Relaxed structures from a DFT study of Hf on Si's site in SiC (P63mc)

They can include metastable forms and reference structures, such as a clean host or a free molecule. Learned potentials proposed many of the starting structures, and made any amorphous part.

A periodic cell (C48HfSi47), relaxed in r2SCAN:
96
Lattice="0 0 10.0772 9.2335 5.3309 0 0 10.6619 0" pbc="T T T"
Si 3.079 5.331 0.005
Si 6.157 10.663 0.005
C 1.54 2.667 1.89
C 4.617 2.667 1.886
C 0.001 5.33 1.885
C 3.078 5.331 1.89
C 6.153 5.332 1.889
C 1.541 7.994 1.889
C 4.617 7.997 1.885
C 7.695 8 1.888
C 3.08 10.661 1.889
C 6.156 10.663 1.89
C 7.692 13.326 1.89
C 0 0 2.043
Si 3.079 1.777 2.519
Si 1.539 4.446 2.52
Si 4.612 4.441 2.52
Si 7.681 4.436 2.549
Si 3.081 7.105 2.519
Si 6.154 7.11 2.518
Si 9.232 7.12 2.548
Si 1.548 9.766 2.548
Si 4.62 9.772 2.519
Si 7.693 9.778 2.519
Si 6.15 12.436 2.52
Si 9.232 12.437 2.518
C 0 1.791 4.441
C 3.076 1.776 4.413
C 1.539 4.448 4.409
C 4.611 4.44 4.41
C 7.681 4.435 4.441
C -0.001 7.109 4.412
C 3.084 7.105 4.409
C 6.157 7.109 4.412
C 1.55 9.765 4.441
C 4.622 9.77 4.41
C 7.695 9.781 4.409
C 6.149 12.437 4.41
Si 1.543 2.677 5.038
Si 4.615 2.665 5.038
Si 0.002 5.333 5.038
Si 3.079 5.332 5.036
Si 6.144 5.33 5.037
Si 1.547 7.987 5.037
Si 4.619 7.996 5.038
Si 7.692 8.009 5.037
Si 3.089 10.658 5.037
Si 6.156 10.662 5.035
Si 7.686 13.319 5.037
Si 0 0 5.052
C 1.545 2.682 6.916
C 4.616 2.665 6.926
C 0.001 5.333 6.926
C 3.078 5.33 6.921
C 6.138 5.328 6.915
C 1.55 7.983 6.915
C 4.618 7.997 6.926
C 7.69 8.015 6.914
C 3.095 10.657 6.915
C 6.155 10.663 6.921
C 7.682 13.314 6.915
C 9.232 5.331 6.974
Si 1.582 0.912 7.534
Si 7.652 6.246 7.532
Si 0 8.835 7.533
Si 0.002 3.555 7.553
Si 3.085 3.56 7.561
Si 6.156 3.555 7.553
Si 1.544 6.212 7.561
Si 4.609 6.222 7.561
Si 3.079 8.884 7.554
Si 6.152 8.893 7.56
Si 7.693 11.542 7.56
Si 4.625 11.552 7.561
C 1.722 0.993 9.383
C 0.002 3.55 9.45
C 6.164 3.559 9.45
C 7.509 6.33 9.379
C 0.002 8.671 9.381
C 3.075 8.887 9.45
C 3.104 3.578 9.455
C 1.553 6.186 9.455
C 4.583 6.228 9.454
C 6.134 8.915 9.454
C 7.685 11.517 9.454
C 4.651 11.56 9.455
Hf 9.229 5.33 10.01
Si 1.569 2.7 10.074
Si 4.622 2.668 10.076
Si 0 5.327 10.075
Si 6.11 5.34 10.073
Si 1.556 7.952 10.073
Si 4.613 7.999 10.074
Si 7.664 8.035 10.072
Si 3.123 10.67 10.074
Si 7.678 13.283 10.074

A periodic cell (C48HfSi47, charge -2), relaxed in r2SCAN:
96
Lattice="0 0 10.0772 9.2335 5.3309 0 0 10.6619 0" pbc="T T T"
Si 1.574 2.709 0.009
Si 4.633 2.675 0
Si 0.011 5.333 0.007
Si 3.089 5.339 0.017
Si 6.146 5.333 0.004
Si 1.57 7.96 -0.001
Si 4.624 8.006 0.008
Si 7.681 8.037 0
Si 3.137 10.671 0.008
Si 6.168 10.669 0.017
Si 7.691 13.32 0.005
C 1.548 2.675 1.899
C 4.621 2.668 1.891
C 0.005 5.335 1.894
C 3.082 5.334 1.898
C 6.156 5.334 1.898
C 1.546 7.998 1.895
C 4.623 7.999 1.894
C 7.698 8.002 1.896
C 3.09 10.665 1.899
C 6.16 10.665 1.898
C 7.698 13.327 1.898
C 0.02 10.672 2.063
Si 3.075 1.777 2.529
Si 1.542 4.446 2.519
Si 4.61 4.444 2.526
Si 7.691 4.44 2.529
Si 3.085 7.102 2.523
Si 6.151 7.105 2.529
Si 4.622 9.773 2.519
Si 7.692 9.783 2.526
Si 6.155 12.434 2.524
Si 9.227 12.438 2.529
Si 0.007 1.788 2.554
Si 1.552 9.773 2.559
C 3.052 1.763 4.42
C 1.518 4.438 4.415
C 4.589 4.426 4.415
C 7.662 4.425 4.435
C 3.066 7.093 4.415
C 6.138 7.096 4.42
C 9.21 7.113 4.448
C 1.531 9.752 4.45
C 4.601 9.759 4.415
C 7.675 9.771 4.416
C 6.127 12.425 4.415
C 9.214 12.431 4.42
Si 1.524 2.667 5.05
Si 4.596 2.654 5.049
Si 3.063 5.32 5.047
Si 6.131 5.316 5.044
Si 1.534 7.979 5.049
Si 4.606 7.986 5.05
Si 7.676 8.001 5.049
Si 6.139 10.655 5.048
Si 7.669 13.314 5.043
Si 9.216 5.322 5.062
Si 3.071 10.65 5.051
Si 9.219 10.658 5.05
C 1.541 2.682 6.924
C 4.615 2.665 6.931
C 0 5.336 6.935
C 3.079 5.33 6.932
C 6.139 5.327 6.918
C 1.557 7.983 6.92
C 4.621 7.994 6.936
C 7.692 8.018 6.92
C 3.094 10.655 6.925
C 6.156 10.664 6.933
C 7.684 13.315 6.918
C 9.231 5.33 6.979
Si 1.582 0.913 7.548
Si 7.653 6.247 7.533
Si 0.004 8.835 7.535
Si 0 3.558 7.558
Si 3.084 3.557 7.567
Si 6.154 3.553 7.551
Si 1.544 6.215 7.566
Si 4.615 6.221 7.574
Si 3.082 8.882 7.558
Si 6.155 8.892 7.568
Si 7.696 11.549 7.574
Si 4.623 11.554 7.567
C 1.74 1.004 9.396
C 6.166 3.561 9.442
C 7.517 6.34 9.374
C 0.017 8.671 9.376
C 0.011 3.562 9.455
C 3.113 3.585 9.463
C 1.565 6.195 9.46
C 4.602 6.231 9.471
C 3.091 8.891 9.455
C 6.15 8.92 9.461
C 7.697 11.533 9.472
C 4.663 11.565 9.462
Hf 0.004 0.004 10.034

A periodic cell (C48HfSi47, charge -1, atomic moments summing to 0.3 μB), relaxed in r2SCAN:
96
Lattice="0 0 10.0772 9.2335 5.3309 0 0 10.6619 0" pbc="T T T"
Si 1.563 2.692 0
Si 3.087 5.328 0.007
Si 6.16 5.32 0.008
Si 4.614 7.997 0
Si 6.158 10.672 0.007
Si 9.231 10.661 0
Si 7.686 13.338 0.01
C 1.545 2.673 1.892
C 4.619 2.668 1.887
C 0.005 5.329 1.886
C 3.078 5.331 1.889
C 6.144 5.343 1.898
C 1.542 7.996 1.89
C 4.618 8.002 1.886
C 7.697 7.999 1.889
C 3.087 10.663 1.891
C 6.156 10.663 1.889
C 7.698 13.311 1.9
C 0.031 10.678 2.09
Si 3.076 1.776 2.517
Si 1.542 4.445 2.509
Si 7.698 4.444 2.482
Si 4.612 4.45 2.517
Si 3.087 7.101 2.512
Si 6.147 7.107 2.519
Si 4.621 9.774 2.509
Si 7.691 9.784 2.513
Si 6.159 12.432 2.516
Si 9.226 12.433 2.519
Si 0.01 1.785 2.556
Si 1.551 9.777 2.557
C 3.069 1.772 4.413
C 1.537 4.447 4.41
C 4.606 4.434 4.41
C 7.675 4.432 4.411
C 0 7.109 4.415
C 3.084 7.102 4.407
C 6.157 7.109 4.415
C 9.23 7.127 4.449
C 1.553 9.759 4.449
C 4.62 9.769 4.41
C 7.693 9.783 4.407
C 6.142 12.435 4.41
Si 1.54 2.676 5.041
Si 4.609 2.662 5.034
Si 0 5.335 5.036
Si 3.079 5.329 5.033
Si 6.149 5.323 5.025
Si 9.225 5.326 5.037
Si 1.551 7.985 5.037
Si 4.62 7.994 5.036
Si 7.692 8.012 5.037
Si 3.087 10.656 5.04
Si 6.154 10.664 5.032
Si 7.684 13.326 5.025
C 1.545 2.679 6.919
C 4.615 2.664 6.919
C 0.001 5.334 6.927
C 3.081 5.33 6.922
C 6.139 5.328 6.904
C 1.556 7.98 6.91
C 4.62 7.996 6.927
C 7.689 8.021 6.91
C 3.092 10.66 6.918
C 6.155 10.666 6.921
C 7.683 13.316 6.904
C 9.228 5.329 6.964
Si 6.152 3.552 7.55
Si 7.646 6.252 7.533
Si 0.004 8.828 7.534
Si 1.578 0.911 7.556
Si 3.086 3.558 7.566
Si 1.546 6.211 7.565
Si 4.615 6.219 7.572
Si 3.078 8.882 7.557
Si 6.152 8.896 7.565
Si 9.232 8.887 7.557
Si 7.693 11.549 7.571
Si 4.623 11.555 7.565
C 1.706 0.985 9.394
C 6.143 3.547 9.433
C 7.498 6.35 9.359
C 0.014 8.649 9.36
C 3.095 3.577 9.457
C 1.559 6.182 9.455
C 4.601 6.217 9.464
C 3.078 8.883 9.451
C 6.133 8.923 9.454
C 9.232 8.886 9.451
C 7.685 11.538 9.464
C 4.644 11.553 9.457
Si 4.618 2.666 10.073
Si 1.555 7.947 10.068
Si 7.66 8.035 10.067
Si 3.113 10.67 10.076
Hf 9.178 15.959 10.051

A periodic cell (C48HfSi47), relaxed in r2SCAN:
96
Lattice="0 0 10.0772 9.2335 5.3309 0 0 10.6619 0" pbc="T T T"
Si 4.625 2.671 -0.001
Si 0 5.328 0.001
Si 6.159 5.332 0.002
Si 1.538 7.985 -0.001
Si 4.607 8.003 -0.001
Si 3.076 10.662 0.002
Si 6.145 10.668 0
Si 7.695 13.316 -0.001
C 1.697 2.756 1.823
C 7.526 8.095 1.821
C 0.001 10.469 1.822
C 3.101 5.35 1.886
C 6.163 5.335 1.892
C 1.548 7.962 1.887
C 4.583 8.004 1.887
C 3.072 10.664 1.89
C 6.131 10.687 1.887
C 9.232 10.655 1.89
C 4.645 13.338 1.887
C 7.685 13.294 1.887
Si 4.622 4.446 2.518
Si 1.568 4.469 2.513
Si 3.077 7.106 2.518
Si 6.11 7.121 2.514
Hf 9.227 7.104 2.514
Si 1.549 9.727 2.513
Si 4.608 9.775 2.516
Si 7.66 9.805 2.513
Si 6.153 12.439 2.518
Si 9.231 12.431 2.517
Si 3.116 12.451 2.513
Si 7.683 15.059 2.514
C 3.079 1.78 4.413
C 1.543 4.442 4.413
C 4.619 4.443 4.412
C 3.077 7.106 4.41
C 6.153 7.111 4.415
C 1.537 9.768 4.413
C 4.615 9.773 4.411
C 7.689 9.775 4.413
C 6.154 12.439 4.41
C 9.232 12.437 4.411
C 7.696 15.1 4.415
C 9.232 7.107 4.598
Si 4.621 2.668 5.037
Si 0.001 5.33 5.034
Si 3.082 5.334 5.037
Si 6.157 5.331 5.035
Si 1.54 7.99 5.036
Si 4.611 7.998 5.037
Si 3.077 10.662 5.035
Si 6.151 10.666 5.036
Si 7.693 13.321 5.037
Si 1.557 2.675 5.076
Si 7.677 8.008 5.077
Si 0.001 10.64 5.077
C 0 5.33 6.923
C 3.084 5.336 6.921
C 6.158 5.332 6.924
C 1.54 7.988 6.92
C 4.61 7.998 6.921
C 3.077 10.661 6.923
C 6.15 10.667 6.921
C 4.624 13.329 6.921
C 7.692 13.32 6.921
C 1.557 2.675 6.956
C 7.678 8.007 6.956
C 0.001 10.64 6.957
Si 0.002 3.557 7.561
Si 3.098 3.566 7.557
Si 1.542 6.214 7.556
Si 4.621 6.224 7.556
Si 7.694 6.219 7.562
Si 0.001 8.861 7.557
Si 3.073 8.884 7.556
Si 6.137 8.897 7.556
Si 1.543 11.548 7.562
Si 7.693 11.546 7.556
Si 4.614 11.555 7.556
Si 6.161 14.216 7.556
C 3.105 3.569 9.433
C 0.001 8.854 9.433
C 6.129 8.901 9.432
C 1.54 0.888 9.455
C 0.002 3.554 9.455
C 1.543 6.211 9.451
C 4.624 6.227 9.451
C 7.697 6.221 9.456
C 3.07 8.886 9.451
C 7.692 11.542 9.451
C 4.612 11.557 9.451
C 6.165 14.217 9.451
Si 1.569 2.682 10.047
Si 7.664 8.015 10.045
Si 0.001 10.626 10.046
Si 3.088 5.335 10.076

A periodic cell (C48HfSi47, charge -2), relaxed in r2SCAN:
96
Lattice="0 0 10.0772 9.2335 5.3309 0 0 10.6619 0" pbc="T T T"
Si 4.632 2.675 0.007
Si 0.003 5.328 0.007
Si 3.094 5.338 0.007
Si 6.162 5.335 0.007
Si 1.543 7.988 0.005
Si 4.614 8.007 0.008
Si 3.077 10.666 0.007
Si 6.151 10.669 0.006
Si 7.703 13.32 0.008
C 1.718 2.766 1.822
C 7.537 8.068 1.823
C 9.219 15.821 1.823
C 6.157 5.331 1.895
C 3.1 5.357 1.895
C 1.544 7.966 1.893
C 4.584 8.006 1.895
C 3.07 10.663 1.896
C 6.133 10.68 1.894
C 9.231 10.652 1.897
C 4.653 13.332 1.895
C 7.689 13.294 1.895
Si 4.62 4.443 2.522
Si 1.567 4.472 2.52
Si 3.075 7.113 2.527
Si 6.119 7.115 2.514
Si 1.535 9.736 2.519
Si 4.604 9.774 2.526
Si 7.66 9.786 2.52
Si 3.12 12.448 2.519
Si 6.159 12.434 2.527
Si 9.229 12.427 2.526
Si 7.683 15.07 2.515
Hf 0.032 1.796 2.571
C 3.079 1.781 4.42
C 1.542 4.441 4.421
C 4.619 4.444 4.415
C 0.001 7.104 4.417
C 3.079 7.107 4.416
C 6.153 7.112 4.417
C 1.534 9.767 4.418
C 4.613 9.776 4.418
C 7.687 9.773 4.419
C 6.156 12.441 4.416
C 7.696 15.1 4.418
C 9.225 7.103 4.646
Si 4.623 2.67 5.045
Si 3.085 5.334 5.045
Si 6.161 5.334 5.043
Si 1.541 7.989 5.042
Si 4.613 7.997 5.042
Si 3.074 10.662 5.041
Si 6.15 10.668 5.042
Si 9.231 10.658 5.041
Si 7.694 13.324 5.042
Si 1.557 2.675 5.095
Si 7.675 8 5.092
Si 9.227 15.974 5.092
C 4.614 2.664 6.929
C 3.074 5.33 6.929
C 6.146 5.326 6.93
C 1.533 7.981 6.926
C 4.603 7.995 6.928
C 3.066 10.657 6.929
C 6.139 10.665 6.926
C 9.222 10.655 6.93
C 7.686 13.317 6.928
C 1.55 2.672 6.972
C 7.664 8.009 6.97
C 9.229 15.961 6.969
Si 3.094 3.563 7.562
Si 1.536 6.211 7.558
Si 4.617 6.222 7.557
Si 7.69 6.217 7.557
Si 0.001 8.856 7.565
Si 3.069 8.883 7.557
Si 6.132 8.9 7.565
Si 9.227 8.886 7.569
Si 1.537 11.543 7.569
Si 7.688 11.544 7.557
Si 4.608 11.552 7.557
Si 6.158 14.214 7.557
C 3.114 3.574 9.44
C 0.011 8.856 9.441
C 6.137 8.908 9.441
C 1.545 0.892 9.462
C 0.007 3.557 9.462
C 1.55 6.214 9.456
C 4.629 6.232 9.456
C 7.697 6.221 9.452
C 3.078 8.891 9.454
C 7.7 11.547 9.454
C 4.618 11.562 9.455
C 6.174 14.22 9.456
Si 1.573 2.684 10.054
Si 7.669 8.004 10.06
Si 9.228 15.967 10.06

A periodic cell (C92HfSi91), relaxed in r2SCAN:
184
Lattice="1.5389 7.9964 10.0772 10.7724 7.9964 0 -9.2335 10.6619 0" pbc="T T T"
Si -0.001 5.332 0.002
Si -3.088 5.351 0.002
Si 3.087 5.35 0.004
Si -4.621 7.999 0
Si -1.541 7.996 0.002
Si 1.53 7.996 0.003
Si 4.597 8.001 0.003
Si -3.058 10.654 0.003
Si 0.005 10.658 0.004
Si 3.078 10.658 0.001
Si 6.152 10.663 -0.001
Si -4.609 13.331 0
Si -1.549 13.306 0.002
Si 4.627 13.31 0.002
C 1.541 2.666 1.888
C 0 5.331 1.892
C 3.079 5.335 1.893
C -4.618 7.997 1.889
C -1.539 7.995 1.892
C 1.537 7.995 1.892
C 4.611 7.996 1.892
C 7.692 7.996 1.887
C -6.152 10.662 1.889
C -3.074 10.659 1.89
C 0.002 10.659 1.893
C 3.077 10.66 1.89
C 6.157 10.662 1.888
C 9.231 10.664 1.888
C -4.616 13.327 1.889
C -1.542 13.322 1.889
C 1.539 13.325 1.886
C 4.62 13.323 1.889
C 7.692 13.332 1.889
C -3.079 15.992 1.886
C -0.002 15.988 1.888
C 3.079 15.988 1.889
C 1.539 18.657 2.049
Si -1.543 4.445 2.52
Si 1.54 4.443 2.521
Si -3.08 7.109 2.521
Si 0 7.108 2.525
Si 3.074 7.11 2.527
Si 6.152 7.106 2.518
Si -4.613 9.773 2.522
Si -1.539 9.772 2.522
Si 1.54 9.77 2.524
Si 4.618 9.774 2.519
Si 7.693 9.773 2.522
Si -6.154 12.439 2.523
Si -3.078 12.436 2.522
Si 0 12.439 2.518
Si 3.078 12.439 2.518
Si 6.157 12.438 2.522
Si -4.616 15.103 2.518
Si -1.542 15.1 2.519
Si 1.539 15.101 2.521
Si 4.619 15.1 2.521
Si -0.012 17.762 2.549
Si 10.772 9.786 2.55
Si 3.09 17.762 2.551
C 1.539 4.442 4.413
C 0 7.108 4.423
C 3.074 7.109 4.424
C -4.615 9.774 4.416
C -1.538 9.773 4.414
C 1.539 9.771 4.422
C 4.618 9.774 4.412
C 7.694 9.77 4.418
C -6.158 12.437 4.419
C -3.079 12.436 4.415
C -0.001 12.442 4.41
C 3.076 12.442 4.409
C 6.155 12.437 4.416
C 9.228 12.438 4.411
C -4.615 15.101 4.41
C -1.541 15.102 4.413
C 1.538 15.106 4.417
C 4.616 15.102 4.415
C 7.69 15.104 4.412
C -3.079 17.768 4.41
C -0.014 17.76 4.438
C 3.092 17.76 4.439
C 1.538 20.45 4.439
Si -0.005 5.325 5.031
Si -1.546 7.995 5.032
Si 4.621 7.996 5.03
Si -3.077 10.661 5.041
Si -0.001 10.668 5.031
Si 3.08 10.669 5.031
Si 6.155 10.661 5.041
Si 9.229 10.665 5.048
Si -4.617 13.325 5.039
Si -1.541 13.328 5.037
Si 1.538 13.329 5.037
Si 4.616 13.327 5.037
Si 7.691 13.328 5.038
Si -6.151 15.988 5.032
Si -3.079 15.992 5.035
Si -0.004 15.988 5.047
Si 3.079 15.988 5.048
Si 6.153 15.993 5.038
Si -1.544 18.655 5.047
Si 1.539 18.656 5.037
Si 4.621 18.656 5.05
Si 1.538 7.996 5.061
Si 3.079 21.327 5.051
C -3.077 10.661 6.93
C -0.004 10.679 6.911
C 3.082 10.679 6.91
C 6.155 10.662 6.931
C -4.612 13.323 6.927
C -1.54 13.334 6.925
C 1.538 13.329 6.927
C 4.616 13.334 6.925
C 7.691 13.328 6.927
C 10.76 13.314 6.91
C -6.143 15.98 6.911
C -3.077 15.993 6.924
C -0.001 15.99 6.933
C 3.076 15.989 6.934
C 6.148 15.993 6.925
C 9.216 15.988 6.911
C -4.6 18.654 6.91
C -1.537 18.655 6.931
C 1.54 18.655 6.929
C 4.62 18.657 6.935
C -0.007 21.319 6.932
C 3.08 21.323 6.938
C 1.539 7.996 6.982
Si -0.048 8.912 7.534
Si 3.127 8.913 7.533
Si -7.694 16.825 7.535
Si -1.543 11.561 7.559
Si 1.539 11.553 7.55
Si 4.622 11.562 7.559
Si 7.693 11.551 7.562
Si -3.078 14.219 7.559
Si 0 14.217 7.562
Si 3.076 14.216 7.563
Si 6.154 14.22 7.56
Si 9.232 14.215 7.55
Si -4.616 16.881 7.55
Si -1.539 16.879 7.562
Si 1.537 16.879 7.562
Si 4.612 16.88 7.563
Si 7.683 16.88 7.56
Si -3.067 19.546 7.562
Si 0.001 19.542 7.562
Si 3.078 19.543 7.562
Si 6.157 19.544 7.563
Si 1.532 22.202 7.562
Si 4.624 22.202 7.562
C 3.27 8.997 9.379
C 1.538 11.549 9.449
C 9.236 14.216 9.448
C -4.621 16.886 9.448
C 10.581 16.992 9.379
C 3.077 24.658 9.381
C -1.562 11.59 9.453
C 4.641 11.589 9.455
C -3.084 14.225 9.453
C 0 14.217 9.457
C 3.077 14.217 9.458
C 6.159 14.228 9.454
C -1.542 16.876 9.456
C 1.534 16.88 9.457
C 4.602 16.879 9.457
C 7.653 16.883 9.455
C -3.032 19.547 9.456
C 0.008 19.533 9.456
C 3.08 19.538 9.456
C 6.158 19.538 9.456
C -1.536 22.214 9.455
C 1.518 22.172 9.455
C 4.638 22.172 9.456
Hf 1.541 7.998 10.01
Si -0.036 10.703 10.071
Si 3.113 10.704 10.072
Si 7.693 13.329 10.076
Si 9.182 16.001 10.071
Si -4.564 18.67 10.073
Si 3.078 21.312 10.075
Si 1.521 23.937 10.072
Si 4.634 23.939 10.073

A periodic cell (C48HfSi47), relaxed in HSE06:
96
Lattice="0 0 10.0772 9.2335 5.3309 0 0 10.6619 0" pbc="T T T"
Si 3.078 5.332 0.004
Si 6.157 10.662 0.004
C 1.537 2.668 1.889
C 3.078 5.331 1.89
C 6.154 5.328 1.889
C 1.542 7.999 1.888
C 4.617 7.995 1.886
C 7.694 7.998 1.889
C 3.079 10.662 1.889
C 6.155 10.662 1.89
C 9.232 10.664 1.886
C 4.618 13.326 1.885
C 7.694 13.327 1.888
C 0 0.001 2.055
Si 3.077 1.778 2.518
Si 1.537 4.447 2.519
Si 4.611 4.439 2.518
Si 0.001 7.108 2.519
Si 3.079 7.105 2.519
Si 6.154 7.106 2.519
Si 4.619 9.77 2.519
Si 7.693 9.777 2.519
Si 6.152 12.436 2.519
Si 7.683 4.435 2.558
Si 9.232 7.121 2.558
Si 1.549 9.769 2.558
C 3.075 1.777 4.413
C 1.536 4.45 4.409
C 4.611 4.437 4.409
C 7.682 4.435 4.448
C 0.001 7.111 4.413
C 3.084 7.105 4.41
C 6.156 7.105 4.413
C 9.232 7.123 4.448
C 1.552 9.768 4.449
C 4.622 9.769 4.409
C 7.694 9.78 4.409
C 6.15 12.436 4.409
Si 1.543 2.679 5.037
Si 3.078 5.33 5.032
Si 6.142 5.326 5.038
Si 1.549 7.988 5.038
Si 4.62 7.995 5.037
Si 7.689 8.009 5.038
Si 3.092 10.661 5.038
Si 6.155 10.662 5.034
Si 9.232 10.666 5.036
Si 4.615 13.325 5.036
Si 7.686 13.318 5.038
Si 0.001 0.001 5.057
C 1.544 2.684 6.914
C 4.618 2.667 6.925
C 0 5.33 6.925
C 3.077 5.331 6.918
C 6.137 5.327 6.915
C 1.553 7.983 6.915
C 4.616 7.996 6.926
C 7.687 8.014 6.915
C 3.096 10.66 6.915
C 6.156 10.662 6.919
C 7.684 13.314 6.915
C 0 0 6.981
Si 1.587 0.917 7.535
Si 7.647 6.247 7.534
Si 0.002 8.83 7.534
Si 0 3.554 7.553
Si 3.085 3.561 7.556
Si 1.543 6.21 7.557
Si 4.607 6.221 7.557
Si 3.08 8.886 7.553
Si 6.149 8.893 7.558
Si 7.692 11.541 7.558
Si 4.628 11.554 7.557
Si 6.158 14.216 7.553
C 1.728 0.998 9.382
C 7.503 6.332 9.381
C 0.004 8.664 9.381
C 0.001 3.544 9.45
C 3.107 3.581 9.451
C 6.168 3.56 9.451
C 1.551 6.181 9.45
C 4.578 6.23 9.451
C 3.071 8.891 9.45
C 6.128 8.915 9.452
C 7.686 11.512 9.452
C 4.656 11.563 9.452
Hf -0.001 0 10.011
Si 1.576 2.704 10.072
Si 4.625 2.671 10.074
Si 0.001 5.321 10.074
Si 6.102 5.344 10.071
Si 1.557 7.943 10.071
Si 4.608 8.001 10.074
Si 7.657 8.037 10.072
Si 3.13 10.676 10.072
Si 7.682 13.276 10.071

A periodic cell (C48HfSi47, charge -1, net moment 1 μB), relaxed in HSE06:
96
Lattice="0 0 10.0772 9.2335 5.3309 0 0 10.6619 0" pbc="T T T"
Si 3.082 5.331 0.005
Si 6.141 5.326 0.003
Si 6.157 10.666 0.005
Si 7.682 13.317 0.004
C 1.544 2.672 1.893
C 4.619 2.668 1.886
C 0.004 5.332 1.887
C 3.079 5.332 1.89
C 6.147 5.338 1.895
C 1.542 7.995 1.89
C 4.62 8 1.887
C 7.696 8 1.89
C 3.086 10.662 1.892
C 6.157 10.663 1.89
C 7.696 13.317 1.896
C 0.022 0.012 2.072
Si 3.077 1.776 2.518
Si 1.541 4.446 2.511
Si 4.613 4.447 2.518
Si 7.694 4.443 2.507
Si 3.086 7.103 2.515
Si 6.152 7.106 2.519
Si 4.621 9.774 2.511
Si 7.693 9.783 2.515
Si 6.157 12.434 2.517
Si 9.228 12.438 2.52
Si 0.008 1.786 2.553
Si 1.55 9.775 2.554
C 3.069 1.772 4.414
C 1.536 4.449 4.408
C 4.607 4.434 4.409
C 7.676 4.433 4.429
C -0.001 7.11 4.415
C 3.084 7.102 4.408
C 6.158 7.108 4.415
C 9.229 7.125 4.446
C 1.551 9.76 4.446
C 4.62 9.768 4.408
C 7.693 9.783 4.408
C 6.143 12.435 4.409
Si 1.538 2.677 5.039
Si 4.609 2.662 5.036
Si 0 5.336 5.037
Si 3.078 5.328 5.034
Si 6.145 5.324 5.032
Si 9.226 5.327 5.046
Si 1.55 7.985 5.038
Si 4.62 7.993 5.037
Si 7.691 8.012 5.038
Si 3.087 10.655 5.039
Si 6.153 10.663 5.033
Si 7.682 13.323 5.031
C 1.543 2.682 6.917
C 4.615 2.664 6.922
C 0 5.335 6.926
C 3.08 5.33 6.921
C 6.137 5.327 6.909
C 1.555 7.981 6.912
C 4.62 7.995 6.926
C 7.69 8.019 6.912
C 3.094 10.657 6.917
C 6.156 10.664 6.92
C 7.681 13.313 6.909
C 9.23 5.329 6.972
Si 1.58 0.912 7.545
Si 7.647 6.249 7.531
Si 0.002 8.829 7.532
Si 0 3.558 7.556
Si 3.083 3.559 7.563
Si 6.153 3.553 7.551
Si 1.545 6.212 7.563
Si 4.612 6.22 7.57
Si 3.081 8.882 7.556
Si 6.152 8.894 7.563
Si 7.692 11.546 7.569
Si 4.624 11.552 7.563
C 1.72 0.993 9.39
C 0 3.554 9.45
C 6.149 3.551 9.44
C 7.498 6.345 9.365
C 0.011 8.652 9.366
C 3.078 8.884 9.45
C 3.099 3.579 9.455
C 1.555 6.184 9.455
C 4.588 6.223 9.461
C 6.134 8.917 9.455
C 7.684 11.525 9.461
C 4.649 11.556 9.455
Hf 9.204 5.314 10.031
Si 1.565 2.698 10.076
Si 4.619 2.667 10.072
Si 1.558 7.949 10.069
Si 4.614 7.997 10.075
Si 7.664 8.037 10.069
Si 3.12 10.669 10.076
Si 9.232 10.66 10.075

A periodic cell (C48HfSi47, charge -2), relaxed in HSE06:
96
Lattice="0 0 10.0772 9.2335 5.3309 0 0 10.6619 0" pbc="T T T"
Si 1.563 2.703 0.012
Si 4.621 2.668 0.001
Si 0.002 5.33 0.008
Si 3.085 5.335 0.017
Si 6.163 5.317 0.01
Si 4.615 8 0.01
Si 3.128 10.667 0.01
Si 6.161 10.668 0.017
Si 7.686 13.341 0.013
C 1.55 2.676 1.902
C 4.621 2.669 1.893
C 0.006 5.332 1.895
C 3.081 5.333 1.898
C 6.148 5.342 1.903
C 1.544 7.996 1.896
C 4.622 8.002 1.896
C 7.696 8.001 1.896
C 3.091 10.665 1.901
C 6.159 10.665 1.898
C 7.7 13.315 1.904
C 0.035 10.678 2.103
Si 3.073 1.777 2.526
Si 1.545 4.444 2.511
Si 4.609 4.45 2.522
Si 3.088 7.1 2.516
Si 6.146 7.105 2.527
Si 4.622 9.775 2.51
Si 7.691 9.786 2.519
Si 6.161 12.431 2.52
Si 9.224 12.435 2.527
Si 7.697 15.104 2.493
Si 0.011 1.787 2.556
Si 1.552 9.776 2.564
C 3.059 1.767 4.421
C 1.528 4.444 4.415
C 4.596 4.428 4.415
C 7.666 4.427 4.422
C 3.076 7.098 4.413
C 6.148 7.102 4.423
C 4.612 9.764 4.415
C 7.684 9.777 4.415
C 6.133 12.429 4.415
C 9.224 12.436 4.423
C 9.219 7.124 4.453
C 1.546 9.753 4.457
Si 1.531 2.673 5.046
Si 4.602 2.658 5.042
Si 3.072 5.325 5.041
Si 6.139 5.318 5.035
Si 9.22 5.324 5.045
Si 1.543 7.982 5.046
Si 4.614 7.99 5.044
Si 7.684 8.008 5.045
Si 3.081 10.652 5.048
Si 6.147 10.66 5.041
Si 9.226 10.664 5.044
Si 7.675 13.321 5.034
C 1.543 2.683 6.925
C 4.614 2.664 6.927
C 0.001 5.336 6.934
C 3.08 5.33 6.93
C 6.138 5.327 6.912
C 1.557 7.981 6.92
C 4.621 7.996 6.935
C 7.69 8.02 6.919
C 3.095 10.657 6.925
C 6.157 10.665 6.93
C 7.682 13.315 6.913
C 9.232 5.33 6.97
Si 7.649 6.248 7.538
Si 0.002 8.831 7.541
Si 1.582 0.913 7.556
Si 3.085 3.558 7.574
Si 6.152 3.552 7.556
Si 1.545 6.214 7.573
Si 4.617 6.22 7.582
Si 3.08 8.882 7.566
Si 6.154 8.893 7.574
Si 9.232 8.889 7.565
Si 4.624 11.554 7.573
Si 7.696 11.551 7.582
C 6.146 3.549 9.439
C 7.501 6.343 9.363
C 0.012 8.656 9.367
C 1.732 11.66 9.398
C 0.002 3.56 9.457
C 3.1 3.582 9.464
C 1.559 6.188 9.461
C 4.601 6.222 9.475
C 3.083 8.885 9.458
C 6.14 8.918 9.464
C 7.689 11.536 9.475
C 4.653 11.556 9.463
Hf 9.216 5.323 10.063
Si 1.56 7.952 10.074
Si 7.671 8.031 10.074
